Relaxed crystal structures

Ti4MoCo3 (P4/mmm), relaxed in r2SCAN:
{"group": "P4/mmm", "cell": {"a": 3.033, "c": 12.147}, "sites": [["Ti", "2g", 0, 0, 0.1316], ["Ti", "2g", 0, 0, 0.3777], ["Mo", "1c", 0.5, 0.5, 0], ["Co", "1d", 0.5, 0.5, 0.5], ["Co", "2h", 0.5, 0.5, 0.2586]]}
